Relaxed point defects in SrIn2As2 (P63/mmc)

Each is one defect in a periodic cell, named by the atoms that it adds and removes. Nearby atoms may have rearranged, and its site needn't be the most stable one. Unless it was free, the lattice is the bulk crystal's, which may come from another functional.

As in place of one In atom (As29In27Sr14, charge -2), loosely relaxed in r2SCAN+rVV10:
70
Lattice="-8.4571 7.3241 0 -10.5714 -3.6621 0 -2.1143 3.6621 18.1338" pbc="T T T"
Sr -12.743 0.024 0.026
Sr -14.755 3.719 0.001
Sr -8.45 -0.009 0.141
Sr -4.235 0.007 0.056
Sr -19.009 3.67 0.069
Sr -10.553 3.673 0.067
As -16.765 2.35 1.809
As -6.378 -1.26 1.984
As -10.688 -1.161 1.964
As -12.667 2.451 1.987
As -8.446 2.53 2.033
As -4.293 2.461 1.974
As -10.581 6.124 1.992
In -14.777 1.222 3.137
In -6.38 1.161 3.09
In -2.17 1.25 3.122
In -10.542 1.268 3.126
In -12.758 4.93 3.091
As -17.695 4.401 3.203
In -8.36 5.196 3.179
In -16.942 4.847 5.789
In -14.822 1.219 5.927
In -10.576 1.188 5.912
In -6.336 1.194 5.878
In -2.088 1.225 5.902
In -12.687 4.88 5.879
In -8.408 4.866 5.926
As -10.576 -1.224 7.138
As -12.677 2.437 7.088
As -8.443 2.414 7.093
As -4.226 2.427 7.092
As -14.798 6.084 7.085
As -10.549 6.091 7.077
As -6.324 6.077 7.171
Sr -12.693 -0.001 9.049
Sr -8.445 -0.023 9.033
Sr -14.791 3.664 9.038
Sr -10.554 3.653 9.025
Sr -12.669 7.307 9.02
Sr -8.441 7.318 9.038
Sr -6.333 3.633 9.069
As -14.791 1.228 11.041
As -10.567 1.216 11.028
As -6.328 1.198 11.033
As -16.909 4.875 11.048
As -12.667 4.865 11.026
As -8.458 4.873 11.045
As -10.566 8.529 11.029
In -12.662 2.436 12.226
In -8.439 2.419 12.208
In -4.208 2.437 12.2
In -19.022 6.099 12.211
In -14.77 6.081 12.211
In -10.563 6.095 12.222
In -6.333 6.094 12.22
In -12.676 2.449 15.014
In -8.451 2.418 14.99
In -4.214 2.452 14.981
In -19.03 6.119 14.997
In -14.766 6.09 14.995
In -10.574 6.095 15.009
In -6.337 6.094 15.005
As -16.918 4.895 16.143
As -14.774 8.542 16.141
As -10.576 1.232 16.176
As -12.678 4.878 16.205
As -8.47 4.852 16.154
As -4.223 4.88 16.175
As -10.582 8.556 16.161
Sr -8.478 7.277 18.103

As in place of one In atom (As29In27Sr14, charge -1, atomic moments summing to 0.5 μB), loosely relaxed in r2SCAN+rVV10:
70
Lattice="-8.4571 7.3241 0 -10.5714 -3.6621 0 -2.1143 3.6621 18.1338" pbc="T T T"
Sr -10.561 -3.647 0.023
Sr -12.709 0.001 0.031
Sr -4.24 0.004 0.046
Sr -14.773 3.712 0.025
Sr -10.567 3.666 0.019
Sr -6.368 3.677 0.006
Sr -8.419 -0.022 0.06
As -6.386 -1.266 1.975
As -10.577 -1.218 2.023
As -12.666 2.431 1.976
As -8.46 2.448 1.97
As -16.864 2.488 1.997
As -4.296 2.479 1.954
As -10.57 6.114 1.972
In -6.368 1.139 3.087
In -10.553 1.242 3.149
In -2.184 1.246 3.11
In -12.751 4.922 3.079
In -8.448 4.927 3.136
In -14.782 1.239 3.154
As -17.946 4.287 3.45
In -16.879 4.887 5.847
In -14.797 1.214 5.932
In -10.564 1.215 5.927
In -6.333 1.231 5.872
In -2.099 1.223 5.889
In -12.663 4.873 5.863
In -8.432 4.878 5.908
As -10.558 -1.226 7.092
As -12.669 2.445 7.091
As -8.436 2.432 7.096
As -4.22 2.433 7.094
As -14.776 6.1 7.05
As -10.551 6.101 7.067
As -6.323 6.096 7.109
Sr -12.677 0 9.044
Sr -8.441 -0.01 9.038
Sr -14.786 3.662 9.042
Sr -10.551 3.663 9.04
Sr -12.667 7.316 9.036
Sr -8.439 7.321 9.037
Sr -6.329 3.651 9.061
As -14.787 1.227 11.033
As -10.559 1.219 11.026
As -6.328 1.207 11.033
As -16.9 4.879 11.032
As -12.669 4.877 11.028
As -8.448 4.884 11.038
As -10.56 8.538 11.025
In -12.661 2.439 12.211
In -8.436 2.435 12.204
In -4.206 2.441 12.198
In -19.009 6.099 12.201
In -14.774 6.09 12.214
In -10.554 6.101 12.214
In -6.323 6.103 12.213
In -12.671 2.445 14.997
In -8.442 2.446 14.987
In -4.217 2.457 14.981
In -19.011 6.111 14.985
In -14.773 6.098 15.002
In -10.563 6.102 14.999
In -6.329 6.113 15.001
As -14.786 8.55 16.148
As -10.564 1.224 16.155
As -16.911 4.897 16.174
As -12.674 4.874 16.19
As -8.455 4.89 16.162
As -4.222 4.888 16.167
As -10.573 8.56 16.154

One interstitial Sr atom (As64In64Sr33, charge +2), relaxed in r2SCAN+rVV10:
161
Lattice="16.9143 0 0 8.4571 14.6482 0 0 0 18.1338" pbc="T T T"
Sr 8.456 14.646 0.002
As 4.353 2.502 1.88
As 8.464 2.451 1.947
As 12.57 2.517 1.879
As 6.355 6.089 1.948
As 10.561 6.098 1.949
As 8.454 9.624 1.876
As 14.797 6.105 1.965
As 19.035 6.093 1.964
As 12.679 9.766 1.963
As 16.918 9.764 1.973
As 21.147 9.757 1.964
As 14.808 13.428 1.964
As 19.038 13.432 1.964
As 16.916 2.395 2.102
As 10.536 13.448 2.098
As 23.299 13.449 2.102
In 6.396 1.211 3.139
In 10.533 1.218 3.142
In 2.388 1.374 3.094
In 14.523 1.379 3.096
In 4.248 4.913 3.141
In 8.458 4.878 3.145
In 12.666 4.929 3.142
In 6.313 8.499 3.14
In 10.592 8.511 3.141
In 19.026 8.537 3.144
In 14.799 8.551 3.144
In 8.457 11.887 3.093
In 16.923 12.203 3.144
In 16.913 4.91 3.151
In 12.713 12.191 3.151
In 21.12 12.186 3.151
Sr 8.456 14.646 4.536
In 6.397 1.213 5.927
In 10.533 1.219 5.927
In 4.249 4.916 5.926
In 8.457 4.88 5.922
In 12.666 4.93 5.927
In 16.913 4.911 5.917
In 6.312 8.499 5.924
In 10.592 8.512 5.925
In 19.025 8.538 5.923
In 14.799 8.551 5.923
In 12.713 12.193 5.916
In 16.923 12.204 5.923
In 21.121 12.189 5.916
In 2.389 1.378 5.971
In 14.524 1.382 5.973
In 8.456 11.884 5.97
As 16.916 2.398 6.968
As 10.533 13.45 6.965
As 23.299 13.451 6.964
As 8.463 2.454 7.12
As 6.355 6.092 7.119
As 10.559 6.102 7.118
As 14.797 6.107 7.103
As 19.034 6.095 7.104
As 12.679 9.768 7.103
As 16.917 9.766 7.094
As 21.148 9.759 7.102
As 14.808 13.431 7.103
As 19.037 13.435 7.103
As 4.353 2.505 7.186
As 12.57 2.52 7.191
As 8.453 9.625 7.188
Sr 6.388 3.678 9.15
Sr 14.818 3.671 9.079
Sr 19.02 3.662 9.083
Sr 4.227 7.317 9.081
Sr 12.683 7.325 9.082
Sr 16.916 7.326 9.074
Sr 10.579 10.991 9.082
Sr 14.806 10.979 9.074
Sr 19.024 10.98 9.073
Sr 23.239 10.993 9.078
Sr 8.457 14.646 9.065
Sr 12.688 14.624 9.077
Sr 16.919 14.643 9.081
Sr 21.146 14.636 9.083
Sr 10.53 3.688 9.15
Sr 8.452 7.273 9.151
As 2.111 1.204 11.021
As 6.335 1.2 11.037
As 10.582 1.209 11.04
As 14.807 1.217 11.022
As 4.218 4.866 11.04
As 12.697 4.875 11.038
As 16.918 4.87 11.036
As 14.8 8.536 11.038
As 19.027 8.539 11.037
As 6.334 8.551 11.038
As 10.566 8.552 11.04
As 8.448 12.207 11.021
As 12.677 12.198 11.035
As 16.912 12.197 11.037
As 21.143 12.207 11.035
As 8.455 4.875 11.114
In 4.225 2.424 12.211
In 8.458 2.402 12.218
In 12.697 2.438 12.212
In 16.922 2.43 12.21
In 6.314 6.116 12.217
In 10.599 6.117 12.217
In 14.808 6.101 12.212
In 19.028 6.104 12.213
In 8.449 9.771 12.212
In 12.691 9.758 12.213
In 16.914 9.759 12.212
In 21.134 9.766 12.212
In 10.563 13.418 12.21
In 14.8 13.412 12.211
In 19.023 13.418 12.213
In 23.257 13.431 12.21
In 4.224 2.424 14.989
In 8.457 2.402 14.983
In 12.696 2.439 14.989
In 16.92 2.431 14.991
In 6.313 6.115 14.983
In 10.599 6.116 14.983
In 14.808 6.101 14.989
In 19.028 6.104 14.988
In 8.448 9.771 14.989
In 12.69 9.758 14.988
In 16.914 9.759 14.988
In 21.134 9.766 14.989
In 10.563 13.419 14.991
In 14.8 13.412 14.987
In 19.023 13.418 14.988
In 23.257 13.432 14.991
As 8.453 4.876 16.087
As 2.11 1.205 16.179
As 6.334 1.202 16.163
As 10.581 1.21 16.161
As 14.805 1.219 16.18
As 4.217 4.867 16.161
As 12.696 4.877 16.163
As 16.917 4.872 16.166
As 14.799 8.538 16.163
As 19.025 8.54 16.163
As 6.333 8.551 16.163
As 10.565 8.552 16.16
As 8.447 12.208 16.179
As 12.677 12.199 16.164
As 16.911 12.199 16.163
As 21.142 12.209 16.166
Sr 6.387 3.676 18.05
Sr 10.531 3.685 18.05
Sr 14.817 3.671 18.123
Sr 19.02 3.66 18.119
Sr 4.226 7.315 18.119
Sr 8.452 7.269 18.051
Sr 12.683 7.324 18.119
Sr 16.916 7.326 18.128
Sr 10.579 10.99 18.117
Sr 14.805 10.978 18.126
Sr 19.024 10.98 18.127
Sr 23.239 10.991 18.122
Sr 12.688 14.623 18.122
Sr 16.919 14.643 18.119
Sr 21.144 14.635 18.119

As in place of one In atom (As65In63Sr32, charge +2), relaxed in r2SCAN+rVV10:
160
Lattice="16.9143 0 0 8.4571 14.6482 0 0 0 18.1338" pbc="T T T"
Sr 10.575 3.654 0.021
Sr 14.796 3.666 -0.001
Sr 4.232 7.328 0.001
Sr 8.453 7.329 0.021
Sr 12.695 7.325 0.021
Sr 16.915 7.327 0
Sr 6.34 10.983 0
Sr 10.573 10.971 -0.002
Sr 19.029 10.987 -0.001
As 8.431 2.442 1.984
As 12.717 2.441 1.986
As 6.335 6.085 1.984
As 10.575 6.104 1.984
As 14.818 6.082 1.985
As 19.034 6.105 1.971
As 8.473 9.794 1.984
As 12.675 9.79 1.982
As 16.917 9.768 1.974
As 21.146 9.768 1.975
As 14.802 13.426 1.964
As 19.028 13.433 1.975
As 23.253 13.43 1.967
As 4.148 2.394 2.088
As 17.012 2.383 2.108
As 10.567 13.539 2.085
As 2.117 1.222 3.084
In 19.031 8.555 3.149
In 16.921 12.204 3.149
In 21.131 12.205 3.149
In 6.36 1.17 3.187
In 10.567 1.218 3.152
In 14.773 1.168 3.194
In 4.207 4.925 3.187
In 8.457 4.881 3.162
In 12.689 4.882 3.162
In 16.948 4.933 3.193
In 10.571 8.547 3.16
In 6.342 8.553 3.152
In 14.808 8.552 3.154
In 8.404 12.221 3.186
In 12.734 12.217 3.185
In 2.115 1.223 5.944
In 10.571 1.223 5.937
In 8.46 4.886 5.939
In 12.684 4.887 5.94
In 6.343 8.549 5.935
In 10.571 8.544 5.938
In 14.804 8.548 5.937
In 19.03 8.55 5.932
In 16.918 12.207 5.932
In 21.139 12.209 5.931
In 6.37 1.203 5.955
In 14.773 1.207 5.96
In 4.23 4.915 5.955
In 16.916 4.916 5.959
In 8.43 12.196 5.953
In 12.712 12.195 5.953
As 4.215 2.435 7.04
As 16.932 2.434 7.04
As 10.571 13.451 7.041
As 8.461 2.446 7.114
As 12.682 2.449 7.116
As 6.349 6.111 7.114
As 10.573 6.108 7.114
As 14.798 6.111 7.116
As 19.032 6.116 7.125
As 8.459 9.766 7.113
As 12.688 9.765 7.111
As 16.918 9.768 7.104
As 21.145 9.77 7.102
As 14.808 13.424 7.125
As 19.029 13.432 7.103
As 23.251 13.427 7.126
Sr 6.345 3.665 9.08
Sr 10.569 3.663 9.093
Sr 14.795 3.665 9.08
Sr 19.03 3.668 9.097
Sr 8.458 7.325 9.092
Sr 12.686 7.325 9.093
Sr 16.914 7.333 9.093
Sr 21.147 7.335 9.092
Sr 10.572 10.983 9.079
Sr 14.807 10.977 9.092
Sr 19.029 10.986 9.084
Sr 23.25 10.979 9.091
Sr 12.69 14.642 9.097
Sr 16.922 14.645 9.092
Sr 21.131 14.646 9.092
Sr 25.365 14.643 9.099
As 2.112 1.217 11.048
As 6.336 1.22 11.047
As 14.801 1.22 11.047
As 4.228 4.876 11.048
As 16.911 4.873 11.048
As 8.46 12.203 11.046
As 12.681 12.202 11.047
As 10.567 1.221 11.063
As 8.448 4.878 11.06
As 12.687 4.877 11.061
As 6.344 8.541 11.061
As 10.571 8.547 11.057
As 14.797 8.538 11.063
As 19.028 8.542 11.055
As 16.912 12.202 11.056
As 21.14 12.204 11.056
In 4.227 2.44 12.218
In 8.451 2.44 12.226
In 12.687 2.438 12.226
In 16.914 2.438 12.218
In 6.339 6.102 12.227
In 10.569 6.104 12.223
In 14.802 6.098 12.227
In 19.028 6.102 12.219
In 8.458 9.765 12.228
In 12.686 9.764 12.228
In 16.916 9.763 12.226
In 21.142 9.765 12.227
In 10.572 13.424 12.218
In 14.797 13.425 12.219
In 19.027 13.424 12.226
In 23.258 13.425 12.218
In 4.228 2.443 14.994
In 8.455 2.441 15.005
In 12.678 2.44 15.005
In 16.91 2.44 14.993
In 6.344 6.107 15.006
In 10.572 6.103 15.01
In 14.799 6.103 15.006
In 19.028 6.103 15
In 8.456 9.762 15.006
In 12.688 9.76 15.006
In 16.916 9.762 15
In 21.143 9.766 15
In 10.571 13.422 14.993
In 14.8 13.426 15
In 19.025 13.425 14.998
In 23.256 13.426 14.999
As 2.11 1.218 16.173
As 6.335 1.224 16.177
As 10.566 1.219 16.175
As 14.798 1.223 16.177
As 4.227 4.877 16.177
As 8.453 4.88 16.182
As 12.685 4.878 16.182
As 16.912 4.874 16.178
As 6.341 8.544 16.179
As 10.57 8.545 16.183
As 14.799 8.54 16.178
As 19.028 8.54 16.174
As 8.46 12.206 16.179
As 12.678 12.205 16.178
As 16.909 12.205 16.171
As 21.142 12.208 16.171
Sr 8.458 -0.001 18.131
Sr 12.677 0 18.13
Sr 2.118 3.666 18.117
Sr 6.355 3.669 18.129
Sr 14.803 10.981 18.132
Sr 12.691 14.644 18.112
Sr 25.363 14.646 18.112

One Sr vacancy (As64In64Sr31, charge -2), relaxed in r2SCAN+rVV10:
159
Lattice="16.9143 0 0 8.4571 14.6482 0 0 0 18.1338" pbc="T T T"
Sr 4.152 0 0.001
Sr 8.456 0.001 0.001
Sr 12.76 0.001 0.001
Sr 2.075 3.595 0
Sr 14.837 3.595 0
Sr 6.33 3.655 -0.002
Sr 4.227 7.325 0
Sr 12.684 7.325 0
Sr 16.914 7.31 0.003
Sr 14.787 10.993 0.003
Sr 19.039 10.994 0.002
Sr 10.532 11.054 0
Sr 23.294 11.054 0
As 4.226 2.441 1.979
As 8.46 2.444 1.972
As 12.692 2.442 1.98
As 16.915 2.418 1.953
As 6.345 6.106 1.971
As 10.574 6.107 1.972
As 14.809 6.097 1.968
As 19.024 6.096 1.967
As 8.458 9.774 1.98
As 12.683 9.778 1.968
As 16.917 9.767 1.966
As 21.149 9.778 1.967
As 10.549 13.443 1.953
As 14.792 13.429 1.967
As 19.041 13.429 1.967
As 23.28 13.443 1.955
In 2.077 1.202 3.119
In 6.336 1.214 3.137
In 10.579 1.215 3.137
In 14.836 1.202 3.119
In 16.914 4.815 3.132
In 4.218 4.881 3.137
In 8.457 4.885 3.141
In 12.696 4.883 3.137
In 14.793 8.542 3.13
In 19.036 8.541 3.13
In 6.339 8.557 3.137
In 10.574 8.558 3.137
In 12.624 12.244 3.131
In 16.914 12.217 3.13
In 21.203 12.244 3.133
In 8.455 12.251 3.119
In 2.112 1.222 5.903
In 6.341 1.221 5.922
In 10.573 1.221 5.922
In 14.802 1.222 5.903
In 4.226 4.884 5.921
In 8.457 4.885 5.923
In 12.688 4.884 5.922
In 16.914 4.888 5.909
In 14.796 8.545 5.914
In 19.032 8.544 5.915
In 6.341 8.55 5.921
In 10.571 8.55 5.922
In 8.456 12.212 5.903
In 12.688 12.208 5.909
In 16.914 12.214 5.915
In 21.139 12.207 5.91
As 4.231 2.446 7.1
As 8.458 2.447 7.098
As 12.686 2.446 7.1
As 16.916 2.447 7.104
As 6.345 6.107 7.098
As 10.572 6.107 7.098
As 14.801 6.109 7.103
As 19.03 6.108 7.104
As 8.458 9.769 7.1
As 12.688 9.768 7.103
As 16.916 9.769 7.092
As 21.143 9.768 7.104
As 10.574 13.431 7.103
As 14.803 13.431 7.104
As 19.029 13.432 7.104
As 23.256 13.431 7.103
Sr -0.001 0 9.067
Sr 4.22 0 9.067
Sr 8.456 0 9.067
Sr 12.692 0.001 9.068
Sr 2.11 3.656 9.067
Sr 6.341 3.661 9.07
Sr 10.572 3.662 9.07
Sr 14.803 3.656 9.067
Sr 4.228 7.324 9.067
Sr 8.456 7.326 9.07
Sr 12.685 7.324 9.067
Sr 16.914 7.323 9.064
Sr 10.567 10.993 9.067
Sr 14.798 10.987 9.064
Sr 19.029 10.987 9.064
Sr 23.259 10.993 9.067
As 2.113 1.218 11.031
As 6.341 1.217 11.03
As 10.567 1.218 11.031
As 14.796 1.218 11.031
As 4.227 4.881 11.03
As 8.454 4.879 11.043
As 12.682 4.88 11.031
As 16.912 4.88 11.035
As 6.339 8.541 11.031
As 10.569 8.54 11.031
As 14.798 8.542 11.036
As 19.025 8.542 11.036
As 8.454 12.202 11.03
As 12.684 12.203 11.034
As 16.911 12.202 11.036
As 21.138 12.203 11.034
In 4.231 2.442 12.225
In 8.455 2.435 12.22
In 12.682 2.441 12.226
In 16.914 2.437 12.231
In 6.338 6.105 12.219
In 10.574 6.104 12.219
In 14.799 6.098 12.213
In 19.028 6.099 12.213
In 8.456 9.761 12.225
In 12.682 9.765 12.212
In 16.913 9.764 12.211
In 21.144 9.765 12.213
In 10.568 13.427 12.231
In 14.796 13.428 12.213
In 19.029 13.428 12.213
In 23.258 13.427 12.231
In 4.166 2.405 15.002
In 8.455 2.432 15.004
In 12.745 2.405 15.003
In 16.914 2.397 15.016
In 6.333 6.108 15.004
In 10.577 6.107 15.004
In 14.796 6.091 14.997
In 19.03 6.092 14.998
In 8.455 9.834 15.002
In 12.673 9.767 14.997
In 16.912 9.764 14.994
In 21.151 9.768 14.998
In 10.533 13.447 15.015
In 14.79 13.434 14.997
In 19.033 13.435 14.998
In 23.292 13.447 15.015
As 2.09 1.206 16.18
As 6.328 1.22 16.167
As 10.578 1.22 16.167
As 14.821 1.205 16.182
As 4.221 4.871 16.167
As 8.453 4.882 16.168
As 12.686 4.871 16.166
As 16.911 4.875 16.154
As 14.795 8.542 16.163
As 19.025 8.543 16.163
As 6.345 8.553 16.167
As 10.561 8.553 16.166
As 8.454 12.231 16.181
As 12.677 12.208 16.155
As 16.91 12.205 16.163
As 21.143 12.208 16.156
Sr 10.582 3.656 18.132
Sr 8.456 7.339 18.132

In in place of one As atom (As63In65Sr32, charge -2), relaxed in r2SCAN+rVV10:
160
Lattice="16.9143 0 0 8.4571 14.6482 0 0 0 18.1338" pbc="T T T"
Sr 4.224 0.014 0.028
Sr 8.46 -0.001 0.009
Sr 12.697 0.002 0.025
Sr 2.15 3.688 0.014
Sr 14.761 3.685 0.006
Sr 16.911 7.314 0.028
Sr 10.573 10.983 -0.001
Sr 14.801 10.989 0.011
Sr 19.027 10.987 0.01
Sr 8.459 14.606 0.006
In 16.914 2.44 1.904
As 4.302 2.449 1.967
As 8.46 2.445 1.959
As 12.621 2.442 1.967
As 6.354 6.112 1.97
As 10.57 6.109 1.97
As 14.771 6.16 1.97
As 19.062 6.168 1.969
As 8.462 9.766 1.971
As 12.69 9.767 1.966
As 16.917 9.771 1.982
As 21.146 9.767 1.962
As 10.611 13.383 1.971
As 14.807 13.432 1.982
As 19.03 13.428 1.982
As 23.226 13.37 1.969
In 2.131 1.227 3.089
In 6.358 1.237 3.149
In 10.557 1.234 3.148
In 14.787 1.214 3.086
In 4.222 4.886 3.136
In 8.459 4.88 3.138
In 12.693 4.877 3.137
In 16.916 4.897 3.086
In 10.577 8.549 3.138
In 14.782 8.55 3.147
In 6.342 8.552 3.138
In 8.463 12.223 3.137
In 12.684 12.192 3.146
In 16.916 12.209 3.149
In 21.149 12.189 3.15
In 19.045 8.556 3.151
In 2.167 1.194 5.865
In 6.34 1.232 5.93
In 10.575 1.228 5.929
In 14.753 1.189 5.864
In 4.22 4.882 5.925
In 8.456 4.881 5.921
In 12.693 4.877 5.925
In 16.912 4.937 5.863
In 10.577 8.546 5.921
In 14.796 8.537 5.928
In 19.033 8.542 5.932
In 6.342 8.55 5.921
In 8.46 12.218 5.926
In 12.679 12.21 5.927
In 16.915 12.209 5.929
In 21.154 12.207 5.931
As 16.917 2.443 7.025
As 8.46 2.447 7.109
As 12.672 2.448 7.127
As 4.249 2.456 7.129
As 6.347 6.111 7.093
As 10.57 6.106 7.094
As 14.786 6.115 7.128
As 19.043 6.118 7.126
As 8.462 9.765 7.094
As 12.688 9.769 7.106
As 16.914 9.768 7.105
As 21.147 9.768 7.109
As 10.577 13.413 7.13
As 14.802 13.433 7.104
As 19.033 13.43 7.105
As 23.259 13.41 7.132
Sr 16.916 0.022 9.025
Sr 14.82 3.648 9.024
Sr 19.008 3.651 9.023
Sr 4.224 0.005 9.06
Sr 8.458 0.001 9.06
Sr 12.693 0 9.062
Sr 6.348 3.668 9.066
Sr 10.569 3.664 9.065
Sr 4.232 7.324 9.066
Sr 8.457 7.324 9.058
Sr 12.679 7.325 9.064
Sr 16.912 7.317 9.06
Sr 6.347 10.978 9.068
Sr 10.572 10.982 9.066
Sr 14.797 10.987 9.061
Sr 19.029 10.984 9.061
As 2.109 1.222 11.033
As 6.346 1.215 11.033
As 10.568 1.211 11.032
As 14.805 1.219 11.033
As 4.222 4.877 11.023
As 8.458 4.88 11.033
As 12.69 4.876 11.022
As 16.912 4.872 11.033
As 6.34 8.538 11.032
As 10.569 8.541 11.031
As 14.797 8.546 11.032
As 19.023 8.544 11.032
As 8.457 12.209 11.025
As 12.689 12.205 11.034
As 16.912 12.203 11.033
As 21.137 12.199 11.033
In 4.229 2.442 12.205
In 8.46 2.439 12.209
In 12.688 2.439 12.202
In 16.915 2.439 12.234
In 6.339 6.097 12.201
In 10.578 6.1 12.2
In 14.799 6.101 12.203
In 19.028 6.099 12.204
In 8.455 9.768 12.2
In 12.684 9.766 12.209
In 16.912 9.763 12.211
In 21.141 9.76 12.209
In 10.57 13.429 12.205
In 14.801 13.427 12.212
In 19.028 13.424 12.211
In 23.258 13.425 12.204
In 4.23 2.436 14.986
In 8.462 2.441 14.991
In 12.688 2.432 14.982
In 16.915 2.442 15.028
In 6.343 6.102 14.977
In 10.571 6.107 14.975
In 14.806 6.107 14.984
In 19.021 6.105 14.985
In 8.455 9.765 14.975
In 12.683 9.771 14.992
In 16.91 9.764 14.994
In 21.14 9.762 14.991
In 10.575 13.437 14.987
In 14.801 13.431 14.994
In 19.03 13.424 14.993
In 23.251 13.43 14.984
As 4.236 4.888 16.143
As 8.457 4.889 16.148
As 12.672 4.888 16.138
As 6.346 8.539 16.149
As 10.563 8.544 16.15
As 8.455 12.194 16.142
As 2.129 1.217 16.159
As 6.347 1.22 16.162
As 10.569 1.214 16.161
As 14.783 1.211 16.154
As 16.912 4.9 16.154
As 14.794 8.549 16.162
As 19.022 8.546 16.162
As 12.687 12.211 16.164
As 16.912 12.205 16.166
As 21.138 12.202 16.162
Sr 6.351 3.669 18.131
Sr 10.566 3.665 18.13
Sr 4.234 7.33 18.132
Sr 8.46 7.327 18.13
Sr 12.678 7.33 18.13
Sr 6.343 10.978 18.131
